Relaxed point defects in TaV3C (Pnma)

Each is one defect in a periodic cell, named by the atoms that it adds and removes. Nearby atoms may have rearranged, and its site needn't be the most stable one. Unless it was free, the lattice is the bulk crystal's, which may come from another functional.

One interstitial Cl atom (C16ClTa16V48), relaxed in r2SCAN with the lattice free:
81
Lattice="7.7577 6.1412 0.0054 -7.7577 6.1412 -0.0054 0.0073 -6.1412 10.3302" pbc="T T T"
Ta -6.569 6.998 0.089
Ta 1.188 9.886 0.095
Ta 1.29 3.851 0.179
Ta 1.29 6.891 0.179
V -3.514 3.834 0.809
V 4.192 3.828 0.817
V -3.514 6.909 0.809
V 4.192 6.915 0.817
C 2.729 2.303 1.322
Cl -5.149 5.371 1.331
C 2.734 5.371 1.324
C 2.729 8.439 1.322
C -2.31 5.371 1.427
V -1.27 0.786 2.252
V 6.488 3.816 2.258
V -1.243 3.878 2.272
V -1.243 6.865 2.272
V 0.59 -0.77 2.416
V 0.709 2.317 2.39
V 0.747 5.371 2.417
V 0.709 8.425 2.39
V 4.591 5.371 2.745
V -3.152 2.3 2.762
V 4.606 2.301 2.767
V -5.161 3.746 2.947
V 2.64 3.837 2.889
V 2.64 6.906 2.889
V 2.596 0.855 2.952
V -3.278 5.371 3.079
C -1.181 -0.77 3.819
C -1.15 2.313 3.823
C -1.15 8.43 3.823
C -1.12 5.371 3.909
V 0.306 -2.304 4.327
V 0.306 0.765 4.327
V 0.331 3.835 4.34
V 0.331 6.907 4.34
Ta -2.596 0.759 4.957
Ta -2.558 3.807 5.029
Ta 5.161 3.843 4.962
Ta -2.558 6.935 5.029
Ta 2.534 5.371 5.339
Ta 2.52 -0.77 5.381
Ta -5.227 2.297 5.351
Ta 2.53 2.305 5.356
V -0.376 -0.77 5.978
V -0.372 2.299 5.983
V 7.385 2.303 5.988
V -0.364 5.371 6.001
C 1.098 -2.307 6.494
C 1.098 0.767 6.494
C 1.097 3.834 6.493
C 1.097 6.909 6.493
V -2.699 -0.77 7.378
V -2.7 2.301 7.413
V 5.057 2.301 7.419
V -2.692 5.371 7.431
V -4.662 0.766 7.545
V 3.102 0.763 7.564
V -4.656 3.838 7.559
V 3.096 3.835 7.55
V -0.774 -2.325 7.865
V -0.774 0.785 7.865
V -0.789 3.835 7.911
V -0.789 6.907 7.911
V 1.181 -3.839 8.054
V 1.19 -0.77 8.052
V 1.181 2.3 8.054
V 1.178 5.371 8.052
C -2.771 -2.311 8.951
C -2.771 0.771 8.951
C 4.972 0.767 8.99
C -2.786 3.834 8.984
V -4.245 -0.77 9.412
V 3.502 -0.77 9.495
V -4.257 2.302 9.47
V 3.5 2.299 9.475
Ta -1.272 -0.77 9.986
Ta -1.346 -3.851 10.107
Ta 6.391 -0.77 10.14
Ta -1.346 2.311 10.107
